Relaxed structures: amorphous Ge16Sb9S50Te25

A learned potential made each cell by melting and quenching, and DFT then relaxed it at 0 K.

A cell of the glass, with its volume free (Ge16S49Sb8Te25), relaxed in r2SCAN+rVV10:
98
Lattice="14.2977 0 0 0 14.2977 0 0 0 14.2977" pbc="T T T"
Te 11.902 0.332 0.126
Te 13.289 7.32 0.263
Te 0.349 10.54 0.399
S 2.594 6.302 0.454
Sb 0.163 3.723 0.616
Ge 5.907 14.21 0.841
S 5.717 11.992 0.975
S 2.658 9.753 1.081
Te 11.743 3.16 1.198
Ge 14.196 14.144 1.308
S 4.445 3.518 1.365
S 1.242 1.612 1.454
S 6.322 6.557 1.457
Te 10.912 7.561 1.626
S 8.131 3.462 1.763
Ge 4.292 5.737 1.778
Te 9.868 10.507 1.856
S 9.091 12.963 2.062
Sb 1.431 7.015 2.637
Ge 6.158 2.923 2.68
S 5.911 0.704 2.924
S 0.677 4.637 2.998
Ge 3.084 10.72 3.034
S 3.004 12.968 3.027
S 13.521 13.157 3.205
S 5.063 9.86 3.593
Sb 12.523 4.429 3.76
S 3.568 6.342 3.76
Te 9.301 5.455 3.996
Te 12.213 7.891 4.151
Ge 1.146 12.594 4.182
Ge 9.113 13.106 4.232
S 1.347 10.371 4.422
S 10.053 0.816 4.541
S 13.195 2.158 4.523
S 5.806 3.934 4.643
S 7.115 12.827 5.218
S 10.124 11.366 5.275
S 10.233 7.327 5.422
S 2.283 2.938 5.718
Te 7.932 3.894 5.826
Ge 5.105 9.864 5.818
Te 0.759 7.178 6.02
Ge 0.11 2.915 6.221
S 1.346 13.63 6.155
S 7.199 9.235 6.304
Ge 8.171 11.245 6.37
S 3.696 8.282 6.491
S 4.464 11.885 6.529
Ge 10.032 1.164 6.742
Te 13.232 5.276 6.656
S 10.699 3.168 7.325
Te 3.281 4.246 7.491
Te 14.181 12.248 7.492
Te 12.05 9.471 7.622
S 7.984 0.809 7.669
S 11.093 13.836 7.891
S 14.101 1.635 8.006
S 1.351 10.459 8.126
Ge 3.349 11.434 8.397
S 8.246 11.491 8.607
Ge 3.994 8.114 8.722
S 5.716 6.698 8.788
Ge 9.081 13.528 8.836
S 3.231 13.525 9.211
Sb 12.694 3.199 9.28
Te 1.762 6.976 9.616
Te 12.074 7.223 9.555
S 4.51 10.054 9.734
Te 3.095 2.888 9.825
Te 12.053 11.12 9.852
S 1.279 13.54 9.979
S 8.346 5.38 10.196
Sb 8.684 2.196 10.422
Sb 7.212 7.6 10.526
S 6.24 1.998 10.818
S 12.213 1.321 10.868
S 9.162 14.096 10.979
Te 0.879 4.029 11.062
S 1.031 12.054 11.172
S 6.158 12.573 11.48
S 11.876 5.355 11.558
Te 12.731 9.014 11.628
Te 1.348 8.368 11.916
Ge 9.73 5.105 11.953
S 5.459 7.451 12.243
Ge 6.146 0.341 12.281
Te 14.041 1.75 12.393
S 9.325 3.023 12.689
Sb 4.561 11.548 13.101
Te 12.236 11.97 13.097
Te 9.715 10.843 13.456
S 4.326 0.541 13.629
S 8.925 6.382 13.606
Te 6.242 9.294 13.618
S 7.664 0.53 13.923
Sb 7.063 4.806 14.176
S 1.137 12.839 14.283

A cell of the glass, with its volume free (Ge16S51Sb10Te25), relaxed in r2SCAN+rVV10:
102
Lattice="14.6389 0 0 0 14.6389 0 0 0 14.6389" pbc="T T T"
S 8.632 9.743 0.253
Ge 12.222 10.223 0.62
S 5.497 11.176 0.581
S 14.393 10.593 0.737
S 8.916 6.174 1.024
S 7.712 1.927 1.109
S 11.924 8.116 1.147
Ge 3.834 9.839 1.214
Ge 9.232 11.628 1.231
S 3.386 2.775 1.272
Ge 9.684 8.174 1.471
S 5.832 5.048 1.586
Te 0.029 4.372 2.145
S 1.153 7.505 2.132
S 11.236 11.501 2.181
Sb 11.207 3.209 2.304
S 4.758 8.097 2.257
S 2.445 11.075 2.443
Ge 5.837 12.145 2.549
S 4.875 14.167 2.484
Ge 4.449 3.915 2.891
S 8.041 12.383 2.968
Sb 6.825 0.89 3.183
S 13.443 2.625 3.188
Ge 2.986 7.357 3.388
S 11.281 5.337 3.506
Sb 8.892 5.924 3.576
S 9.162 8.391 3.624
Te 14.331 6.585 3.837
Te 10.768 14.593 3.918
S 10.002 2.22 4.244
S 3.246 5.276 4.25
S 5.514 2.643 4.361
S 5.454 10.934 4.405
Ge 3.232 10.661 4.471
Te 13.275 14.434 5.023
S 2.654 8.624 5.24
Te 12.29 9.044 5.269
S 2.011 1.303 5.632
S 2.142 12.14 5.73
Te 5.978 6.572 5.808
Te 11.066 11.449 5.986
Sb 3.676 14.147 5.962
Te 13.35 4.68 6.401
Te 10.169 6.517 6.673
Te 7.2 12.876 6.95
Te 7.885 8.034 7.151
Te 1.316 5.367 7.461
Te 13.876 8.813 7.537
Te 12.948 13.317 7.531
Te 7.549 0.812 7.711
Te 11.842 2.946 7.84
Sb 2.181 1.938 8.03
Te 4.568 5.773 8.051
Te 9.377 4.323 8.187
Te 5.018 10.014 8.221
Te 4.869 3.063 8.41
Te 2.275 10.297 8.391
Te 9.945 10.592 8.378
S 3.235 14.299 8.374
S 14.081 0.796 8.504
S 9.573 0.615 9.021
S 6.335 11.897 9.03
Te 12.365 10.106 9.537
Te 1.618 6.013 10.101
S 12.555 5.75 10.256
Sb 9.532 7.29 10.524
Te 1.216 8.752 10.476
Sb 13.848 0.889 10.977
S 0.353 3.096 11.067
S 7.653 5.803 11.091
Sb 8.663 14.295 11.103
S 4.528 7.877 11.179
S 8.027 9.223 11.173
Sb 4.875 14.421 11.162
S 11.731 2.132 11.312
S 11.047 13.547 11.282
Ge 12.977 3.952 11.508
S 2.557 0.6 11.621
S 4.034 12.147 11.627
Ge 6.654 7.633 11.834
S 0.341 12.046 11.917
Sb 12.838 7.497 11.998
S 8.541 1.8 12.307
Ge 2.23 13.173 12.401
S 10.555 7.17 12.765
S 5.602 3.368 12.896
S 11.581 10.701 13.161
Ge 4.105 7.54 13.343
Ge 11.222 12.882 13.383
S 14.012 6.078 13.647
S 5.679 14.376 13.553
Ge 6.791 1.625 13.722
S 12.805 4.426 13.684
S 2.976 5.663 13.849
S 2.757 9.223 14.007
S 6.198 7.528 14.05
Ge 14.557 12.413 14.101
S 9.27 13.319 14.381
S 12.917 13.906 14.435
Ge 4.513 4.225 14.614
S 1.873 13.343 14.612

A cell of the glass, with its volume free (Ge16S49Sb8Te25), relaxed in r2SCAN+rVV10:
98
Lattice="14.4168 0 0 0 14.4168 0 0 0 14.4168" pbc="T T T"
Te 2.053 11.236 0.017
Sb 9.882 10.281 0.122
S 11.554 12.006 0.388
S 7.696 3.725 0.835
S 1.812 0.026 0.977
Ge 2.162 2.227 0.962
S 4.344 2.714 1.012
S 7.663 7.569 1.107
Te 5.77 13.049 1.308
Te 5.317 8.793 1.438
Ge 4.062 4.878 1.541
S 10.986 5.628 1.597
Ge 11.805 7.665 1.555
S 1.862 5.194 1.948
Te 9.539 1.114 2.094
S 13.914 7.922 2.273
Te 2.714 10.017 2.291
S 1.275 3.365 2.686
Te 6.686 10.8 2.736
Te 12.109 0.591 2.85
Sb 11.24 12.364 2.807
Ge 7.079 4.081 2.886
S 10.818 8.962 3.101
S 5.332 5.411 3.3
S 13.505 11.521 3.454
Ge 12.975 9.402 3.676
S 6.529 2.099 3.86
S 8.865 4.867 3.995
S 4.213 13.73 4.413
S 0.906 0.471 4.524
S 7.664 13.386 4.82
Te 3.139 6.577 5.517
S 6.678 7.572 5.475
S 9.012 10.232 5.605
Ge 2.33 13.569 5.622
S 13.509 8.643 5.734
Ge 7.951 5.741 5.782
Sb 4.072 10.422 5.763
S 1.787 11.424 5.799
Ge 7.161 2.32 5.974
Te 0.733 5.351 6.02
S 11.089 13.016 6.043
Ge 5.769 13.565 5.994
S 9.324 1.816 6.427
Ge 9.121 14.036 6.417
Ge 0.784 1.474 6.555
Ge 8.258 8.51 6.776
S 1.854 3.389 6.94
S 9.611 6.727 6.898
S 13.052 1.271 7.01
S 6.719 4.281 6.957
Te 13.443 10.536 7.23
Ge 10.043 11.398 7.199
S 5.91 0.972 7.281
S 5.211 11.912 7.379
S 2.202 0.106 7.646
Te 3.348 8.409 7.639
S 12.304 4.67 8.166
S 8.633 12.818 8.266
S 11.362 10.082 8.412
Sb 13.549 6.705 8.652
S 7.583 9.217 8.74
Ge 13.023 0.862 9.223
Sb 6.273 7.155 9.411
S 13.149 13.074 9.481
Te 4.465 3.188 9.824
S 11.09 1.706 9.905
S 0.058 2.19 10.228
S 0.68 5.648 10.299
S 8.452 6.281 10.349
Te 3.861 10.585 10.294
Te 1.216 9.718 10.373
Sb 12.491 3.691 10.471
Te 7.527 0.156 10.733
S 12.285 7.586 10.73
Te 8.249 3.969 10.985
S 4.529 5.217 11.093
S 4.291 1.527 11.553
Te 5.508 8.746 11.691
Te 9.622 10.756 11.729
Sb 13.911 12.426 11.757
S 1.739 13.507 11.767
Ge 14.013 6.838 11.876
S 6.174 1.359 12.36
Te 7.786 12.614 12.711
Te 1.372 8.565 12.835
Te 6.256 4.681 13.037
Te 7.842 7.139 13.223
S 13.211 14.299 13.221
S 1.308 2.654 13.347
Ge 0.922 0.45 13.35
Te 4.871 11.928 13.43
Sb 11.06 5.364 13.569
Te 9.793 1.15 13.735
S 13.555 5.658 13.691
Te 12.009 2.719 13.767
S 11.512 8.506 13.916
S 4.385 6.244 14.286

A cell of the glass, with its volume free (Ge16S51Sb10Te25), relaxed in r2SCAN+rVV10:
102
Lattice="14.5082 0 0 0 14.5082 0 0 0 14.5082" pbc="T T T"
S 9.156 1.599 0.038
Sb 0.511 5.744 0.023
Sb 12.33 12.512 0.052
S 11.279 4.51 0.155
S 2.455 1.133 0.393
Sb 10.819 9.415 0.784
Te 3.705 8.036 1.251
Te 8.179 10.308 1.596
Te 8.355 13.033 1.837
S 13.859 1.91 2.086
S 8.253 4.869 2.101
S 13.677 5.945 2.092
S 3.731 12.705 2.126
Ge 1.563 2.085 2.182
S 2.242 4.231 2.191
Te 6.222 3.713 2.303
S 0.093 12.859 2.542
S 10.983 8.039 2.817
Sb 1.936 11.141 3.119
S 11.089 11.689 3.337
Te 7.599 7.089 3.43
Ge 0.663 5.185 3.53
S 13.995 9.619 3.531
Te 5.119 10.558 3.69
Te 6.331 1.337 3.77
S 2.423 1.075 3.943
S 11.105 2.313 3.866
Ge 13.312 2.153 4.213
Sb 9.9 9.713 4.309
Ge 0.887 14.003 4.278
Te 5.199 5.687 4.513
S 1.657 6.872 4.638
Sb 12.948 11.376 4.961
S 3.686 3.785 5.146
S 14.357 3.89 5.182
S 11.295 5.695 5.158
S 1.956 12.372 5.323
Ge 9.107 6.116 5.409
Te 14.121 8.042 5.405
Te 9.837 13.899 5.429
S 13.736 0.372 5.51
Te 6.174 8.663 5.531
Ge 10.615 3.615 5.622
Te 5.454 12.597 5.582
S 8.408 3.995 5.722
Te 5.247 2.32 6.168
S 11.637 9.654 6.169
Te 8.059 12.023 6.342
S 8.912 7.316 7.275
S 11.364 2.504 7.425
Te 9.375 1.141 7.618
Te 2.88 6.268 7.791
S 2.276 10.139 7.892
S 2.646 13.746 8.216
Sb 7.147 5.9 8.329
S 6.065 0.159 8.372
S 13.292 6.794 8.354
S 3.195 2.507 8.796
S 13.42 10.427 9.065
Ge 3.254 11.774 9.076
S 8.575 4.103 9.205
Ge 0.795 6.522 9.329
Ge 4.071 0.519 9.358
S 5.374 11.257 9.351
Te 9.615 12.721 9.398
Ge 1 9.978 9.727
Te 12.252 8.454 9.799
S 4.02 5.837 9.899
Te 8.937 10.114 10.011
Ge 2.834 4.015 10.44
S 0.658 4.54 10.375
S 12.583 14.047 10.441
S 7.527 7.064 10.505
Sb 6.693 13.474 10.471
S 1.208 8.083 10.887
Ge 8.886 5.366 10.985
S 2.03 11.542 10.954
S 7.743 1.22 11.167
S 11.062 5.868 11.177
S 4.419 14.289 11.417
S 11.041 2.535 11.516
S 1.09 0.979 11.573
Te 5.08 9.626 11.741
Sb 10.55 14.459 11.89
Ge 13.874 14.207 12.212
Te 7.537 10.724 12.327
S 3.421 3.495 12.527
S 8.172 4.526 12.915
S 10.693 11.87 12.943
Ge 1.605 2.371 13.238
S 14.393 12.261 13.175
Ge 10.028 3.246 13.308
Sb 6.946 1.712 13.384
Ge 11.313 6.334 13.38
S 13.311 7.278 13.478
S 14.271 3.529 13.693
Te 5.513 7.587 13.734
S 12.463 0.448 13.833
S 9.663 7.752 13.882
Te 6.518 13.516 14.318
Te 3.884 11.762 14.396
Te 1.916 9.759 14.497

A cell of the glass, with its volume free (Ge16S49Sb8Te25), relaxed in r2SCAN+rVV10:
98
Lattice="14.2861 0 0 0 14.2861 0 0 0 14.2861" pbc="T T T"
S 2.695 13.792 0.042
Te 6.816 11.123 0.355
Ge 1.118 1.006 0.566
S 6.413 3.961 0.617
Te 12.547 8.295 0.648
Ge 2.985 8.714 0.719
S 12.171 3.446 1.021
Te 12.566 10.992 1.095
S 13.597 14.186 1.208
Te 8.238 1.261 1.643
S 1.847 2.849 1.576
S 1.858 7.04 1.748
S 6.792 7.322 2.028
Ge 7.372 5.208 2.232
S 9.586 5.337 2.367
S 0.326 10.691 2.473
S 3.811 9.627 2.602
Te 5.028 12.979 2.596
Sb 9.186 7.792 2.752
S 9.206 13.672 2.842
Te 5.825 1.315 3.031
S 12.444 7.659 2.99
Sb 4.199 4.801 3.317
Ge 2.683 7.966 3.609
Sb 13.402 13.836 3.67
Ge 1.523 2.567 3.788
Ge 13.747 9.249 3.937
S 11.985 1.5 4.021
S 14.267 4.152 4.055
S 6.498 4.288 4.082
S 10.32 10.686 4.348
S 1.262 0.455 4.407
Ge 10.096 0.49 4.599
S 6.802 10.103 4.584
S 3.432 3.028 4.852
S 3.949 6.667 4.887
Sb 6.57 12.544 4.925
S 1.165 8.496 5.147
S 8.963 7.345 5.158
S 9.001 2.213 5.505
Te 12.22 10.246 5.782
Sb 8.769 9.625 6.004
S 4.353 12.596 6.073
Ge 13.841 4.179 6.257
S 12.176 5.695 6.27
S 10.068 13.424 6.392
S 13.241 2.227 7.108
S 0.9 12.299 7.156
Ge 9.149 0.971 7.373
S 1.294 4.7 7.531
Te 7.863 4.922 7.561
Te 5.741 7.946 7.669
S 2.615 1.419 7.813
S 3.841 9.459 7.808
Ge 4.735 11.514 7.964
S 13.931 8.224 8.132
S 7.211 0.614 8.32
Ge 12.292 6.668 8.279
Te 6.073 3.106 8.548
S 6.905 11.549 8.494
Ge 2.024 13.718 8.539
S 10.307 7.516 8.792
Sb 0.679 2.69 8.852
S 10.466 1.672 9.035
Ge 13.993 12.042 9.038
Te 11.469 11.618 9.188
Te 4.208 5.317 9.263
S 3.684 12.637 9.614
S 12.921 5.164 9.82
Te 9.261 5.536 9.937
S 0.362 13.958 10.045
Ge 0.193 8.586 10.252
Te 5.815 7.445 10.369
S 0.823 10.7 10.496
Te 9.234 0.289 10.639
Te 7.382 10.3 10.602
Te 3.98 1.396 11.044
S 1.892 7.408 11.018
Te 2.876 3.929 11.263
S 12.7 8.361 11.607
S 8.133 3.535 11.771
Ge 12.567 6.15 11.792
Sb 3.355 9.297 11.795
S 11.609 2.954 11.957
Te 12.098 11.592 11.957
Te 5.961 12.233 12.175
Te 11.524 0.165 12.283
S 10.575 6.164 12.814
S 0.521 1.839 12.867
Te 6.898 5.258 12.876
S 14.225 5.351 13.035
Ge 13.27 3.358 13.458
S 4.477 7.918 13.539
Te 8.525 9.18 13.473
Te 9.75 11.749 13.455
Te 4.591 0.862 13.685
Sb 10.069 3.873 13.717
S 1.876 10.09 13.701

A cell of the glass, with its volume free (Ge16S51Sb10Te25), relaxed in r2SCAN+rVV10:
102
Lattice="14.6518 0 0 0 14.6518 0 0 0 14.6518" pbc="T T T"
S 10.917 2.066 0.184
S 7.45 5.443 0.151
Ge 10.116 8.694 0.392
Sb 13.233 2.897 0.481
Te 0.237 14.509 0.521
Te 12.932 12.506 0.636
S 9.446 10.773 0.82
S 12.326 5.176 0.918
S 4.823 3.025 1.133
Sb 14.406 6.507 1.059
S 4.397 14.215 1.308
S 1.278 4.551 1.379
S 6.531 8.766 1.739
Te 2.77 10.166 1.765
Te 8.008 0.708 2.142
S 9.835 7.349 2.147
Sb 7.464 6.557 2.362
Te 11.346 13.721 2.52
Sb 8.184 10.184 2.923
S 6.402 11.903 2.87
Te 0.64 0.438 3.142
Te 3.214 6.67 3.253
Te 13.049 2.179 3.405
Te 9.675 3.999 3.44
Te 2.698 12.275 3.539
Te 7.254 2.73 3.823
Ge 7.091 13.737 3.923
Te 13.934 4.746 4.271
Te 12.261 8.939 4.346
Te 4.468 8.804 4.539
S 5.208 0.178 4.605
Te 3.547 4.37 4.646
Te 12.715 12.85 4.753
S 11.341 10.934 5.298
Te 0.994 11.117 5.371
S 8.707 13.513 5.421
Ge 9.335 4.664 5.906
S 7.279 5.525 5.934
Te 1.182 4.19 6.102
Te 14.381 8.284 6.065
S 11.033 6.076 6.168
S 8.648 8.918 6.19
Te 2.901 9.448 6.676
Ge 4.888 0.199 6.824
S 6.169 11.24 6.956
Sb 11.729 2.521 7.109
S 3.254 13.349 7.099
S 3.909 2.166 7.276
Ge 7.617 12.896 7.291
S 14.646 0.356 7.373
S 9.344 3.028 7.388
Ge 9.99 7.631 7.362
S 13.872 6.655 7.877
S 5.515 7.598 7.912
S 11.126 0.391 8.14
Ge 7.052 5.98 8.119
S 6.624 0.037 8.19
S 11.312 9.186 8.237
Sb 7.733 9.92 8.362
Ge 1.875 14.461 8.488
S 9.102 12.041 8.645
S 12.802 12.149 8.775
Ge 13.103 14.336 8.869
S 12.8 3.609 9.025
S 3.062 1.654 9.078
S 8.951 6.633 9.088
S 6.483 4.112 9.159
Ge 12.89 8.044 9.307
Sb 4.37 7.831 10.132
S 14.526 9.329 10.082
S 1.42 13.234 10.235
S 3.393 5.555 10.367
Te 3.856 12.035 10.478
S 5.993 10.596 10.603
Ge 12.212 2.367 10.773
S 13.447 0.499 10.935
Ge 5.478 5.022 10.933
Sb 13.505 11.368 10.988
S 12.086 6.877 11.053
S 10.04 2.236 11.191
S 6.276 7.05 11.447
S 11.171 10.53 11.443
S 7.783 13.426 11.965
Te 2.594 10.088 12.126
Te 4.002 14.471 12.25
S 5.943 3.47 12.44
S 12.874 3.786 12.409
Ge 11.361 8.528 12.351
Sb 7.491 11.018 12.531
S 2.21 3.197 12.772
Sb 10.464 3.772 13.096
S 9.356 7.867 13.103
S 0.565 6.561 13.358
S 7.586 14.314 13.815
Ge 2.05 5.009 13.959
S 3.958 6.209 14.095
S 5.669 11.322 14.129
Ge 5.473 13.54 14.165
Ge 5.445 4.581 14.322
Te 1.185 10.927 14.253
S 12.304 8.756 14.423
Te 3.273 1.517 14.569
